Relaxed structures from a DFT study of a regular O atom near the interface of amorphous HfO2 on amorphous InGaZnO4

They can include metastable forms and reference structures, such as a clean host or a free molecule. Learned potentials proposed many of the starting structures, and made any amorphous part.

A reaction's end (Ga20HHf40In20O160Zn20, charge +1), relaxed in HSE06:
261
Lattice="11 0 0 0 11 0 0 0 26.3517" pbc="T T T"
O 7.861 1.106 0.082
O 6.056 8.451 0.125
In 1.713 9.355 0.247
O 4.384 5.768 0.427
O 5.173 0.116 0.488
Ga 0.894 4.371 0.712
O 3.429 8.324 0.684
In 9.557 2.182 0.848
Zn 5.256 2.062 0.908
O 10.418 5.649 0.88
O 0.203 8.013 1.136
O 7.715 9.805 1.502
Zn 6.975 7.526 1.597
O 7.202 5.444 1.661
In 4.817 9.599 1.832
In 1.932 1.072 1.885
In 9.727 9.517 1.863
O 0.766 10.342 1.917
Zn 7.287 0.61 2.046
O 0.796 2.873 1.997
O 1.86 5.423 1.978
O 3.648 2.24 2.091
Ga 9.02 5.549 2.205
In 3.65 6.639 2.181
O 8.779 7.464 2.328
O 6.444 2.374 2.483
Ga 0.67 6.811 2.483
O 9.242 3.711 2.59
O 9.221 0.992 2.676
Zn 6.184 4.254 2.833
O 5.35 7.777 2.791
Zn 2.939 3.83 2.866
O 3.245 10.56 2.897
O 1.997 7.885 3.145
O 5.92 10.808 3.376
Zn 4.527 1.172 3.511
O 4.514 4.92 3.454
O 10.482 5.952 3.633
Ga 1.688 9.676 3.601
Zn 8.177 2.502 3.787
In 0.097 3.867 3.783
O 10.24 9.331 3.943
O 1.222 0.622 4.215
In 10.164 0.406 4.527
O 7.67 5.992 4.527
In 9.096 7.606 4.531
O 1.989 3.991 4.571
In 5.775 7.149 4.739
Ga 6.84 10.341 4.864
O 6.906 3.271 5.049
O 3.666 6.815 4.971
O 7.258 8.61 5.034
O 3.946 1.93 5.23
O 10.191 2.627 5.17
O 8.184 0.601 5.276
In 3.649 4.79 5.528
O 2.028 9.469 5.5
In 2.413 0.749 5.929
Ga 7.305 4.827 5.895
Zn 5.608 2.175 6.046
Ga 2.991 8.011 6.134
O 5.942 0.07 6.316
O 5.651 5.572 6.293
O 9.933 7.438 6.463
O 10.654 10.663 6.576
H 0.365 0.302 6.736
O 4.735 8.441 6.74
Zn 0.386 8.718 6.783
Ga 10.675 2.951 6.918
Ga 7.795 0.921 7.1
O 1.081 1.754 7.41
O 0.101 4.664 7.43
O 8.36 4.84 7.409
O 1.819 7.402 7.397
O 3.293 4.456 7.542
Ga 4.909 10.098 7.486
Ga 9.805 6.013 7.579
O 6.551 2.192 7.721
Zn 5.528 6.909 7.724
O 3.181 10.754 7.668
O 9.284 2.067 7.827
Zn 1.759 5.563 8.08
O 8.379 10.54 8.159
In 10.237 0.263 8.7
O 7.149 7.216 8.71
O 0.558 9.509 8.81
In 7.809 3.423 8.945
Zn 2.016 2.159 9.079
O 5.734 10.367 9.064
Ga 4.184 4.483 9.245
O 4.48 6.387 9.248
Ga 2.361 9.978 9.196
O 10.25 6.609 9.321
In 7.507 9.107 9.312
Zn 5.494 1.347 9.442
O 3.918 2.619 9.492
O 6.079 4.433 9.984
O 3.599 8.877 9.963
O 2.368 5.362 10.077
Ga 10.891 8.26 10.058
O 2.07 0.422 10.228
O 7.142 1.937 10.308
Ga 3.131 7.098 10.519
O 10.013 0.931 10.58
O 8.982 3.93 10.614
In 6.29 6.536 10.566
O 9.276 8.987 10.578
Ga 9.605 5.651 10.789
O 1.353 2.715 10.859
O 1.38 7.872 11.058
O 6.437 8.729 11.105
Ga 4.868 9.794 11.098
O 4.991 0.624 11.286
In 8.19 0.635 11.45
In 3.351 1.822 11.522
Zn 0.659 0.589 11.633
Ga 1.677 4.358 11.588
O 8.158 6.414 11.596
Zn 6.721 3.337 11.709
O 4.503 6.696 11.847
O 10.984 5.157 11.889
O 3.48 3.888 12.089
In 9.813 3.189 12.47
In 8.598 8.413 12.551
O 0.247 9.912 12.577
O 4.205 9.376 12.782
O 7.878 2.15 12.931
Ga 4.414 5.199 12.884
Ga 1.039 8.296 12.957
O 6.147 4.522 13.137
O 8.032 10.449 13.064
O 10.762 1.561 13.236
O 2.571 0.982 13.25
O 10.382 7.436 13.323
O 1.999 6.682 13.44
Zn 5.534 8.271 13.506
O 1.196 3.891 13.561
Zn 7.741 5.768 13.708
O 7.226 7.607 13.822
O 9.387 4.579 13.975
Zn 10.288 10.706 13.989
Hf 0.232 5.685 14.107
Zn 3.242 10.312 14.128
Hf 1.441 2.114 14.467
Hf 7.421 0.96 14.678
O 4.235 5.5 14.706
O 1.832 8.841 14.732
O 5.659 2.254 15.105
Hf 2.979 7.135 15.26
O 4.715 8.192 15.329
Hf 5.651 4.233 15.41
O 8.976 10.885 15.414
O 0.673 0.307 15.517
O 7.34 5.169 15.646
O 8.454 2.352 15.738
O 6.083 10.822 15.742
O 2.894 2.609 15.835
O 1.647 5.65 15.816
O 0.126 2.792 15.932
O 10.205 6 15.885
O 3.337 10.734 16.029
Hf 9.176 4.273 16.191
Hf 4.519 1.245 16.537
Hf 10.024 1.163 16.586
Hf 1.315 9.727 16.715
Hf 5.84 9.023 16.782
O 7.519 8.043 16.943
O 2.399 7.852 17.128
O 10.802 8.254 17.129
O 5.393 4.308 17.346
Hf 0.59 6.401 17.425
Hf 1.766 3.352 17.468
O 10.878 4.337 17.645
O 10.489 10.602 17.826
O 5.096 7.413 17.926
O 5.853 1.477 18.042
O 8.309 4.636 17.959
Hf 9.049 8.76 18.142
Hf 6.75 6.114 18.176
O 9.345 1.983 18.306
O 3.475 2.283 18.252
O 2.268 10.265 18.343
O 2.1 5.148 18.539
O 5.102 9.933 18.508
O 1.04 1.979 18.645
O 7.968 10.406 18.569
Hf 3.549 8.507 19.012
Hf 5.216 3.216 19.149
O 8.13 7.196 19.211
Hf 9.832 3.785 19.305
O 10.597 6.135 19.317
Hf 9.674 0.419 19.646
Hf 6.317 0.26 19.741
Hf 2.561 0.846 19.675
O 5.849 5.294 19.718
O 1.68 7.778 19.687
O 9.992 8.955 19.977
O 6.84 2.51 20.162
O 4.559 1.281 20.366
Hf 1.386 5.773 20.359
O 8.65 4.788 20.548
O 0.527 0.179 20.611
O 2.998 9.929 20.609
O 0.431 4.037 20.715
O 4.269 7.608 20.661
O 9.709 2.203 20.754
O 4.177 3.835 20.792
O 8.11 0.183 20.925
Hf 9.271 6.706 20.91
Hf 0.814 9.128 21.025
O 2.28 2.002 21.377
O 5.993 9.934 21.438
Hf 4.678 5.729 21.59
Hf 7.517 3.564 21.722
O 0.178 7.042 21.74
Hf 0.391 2.24 21.858
O 7.92 7.85 21.863
O 2.554 5.936 21.974
Hf 4.195 9.232 22.24
Hf 4.127 2.338 22.313
O 6.519 5.228 22.292
Hf 7.903 9.797 22.392
O 2.087 8.7 22.598
O 10.065 9.575 22.581
O 4.044 0.234 22.839
O 6.162 2.433 22.874
O 8.969 5.678 22.862
O 5.098 7.407 23.085
O 8.701 2.93 23.237
O 4.154 4.297 23.208
Hf 1.554 6.972 23.43
O 0.611 0.836 23.457
O 0.404 3.403 23.512
Hf 7.259 6.751 23.546
O 8.511 0.139 24.033
O 7.25 8.785 24.117
O 3.257 2.118 24.298
Hf 9.709 4.436 24.317
Hf 10.406 10.433 24.366
O 3.967 9.28 24.499
O 6.119 0.338 24.594
Hf 7.312 2.018 24.56
O 0.113 6.043 24.581
O 2.978 6.366 24.691
Hf 4.124 0.246 24.859
O 5.902 5.883 24.883
O 0.633 8.657 24.9
Hf 1.21 2.093 24.99
Hf 4.01 4.403 25.165
O 8.507 6.369 25.26
Hf 4.596 7.458 25.312
O 8.273 3.613 25.595
O 5.596 3.129 25.699
Hf 10.177 7.29 25.845
Hf 7.295 10.043 25.781
O 10.799 0.836 25.927
O 10.765 3.379 25.925
O 9.32 9.256 25.874
O 2.271 3.728 25.992
O 2.377 0.387 26.124
Zn 6.913 4.876 26.191
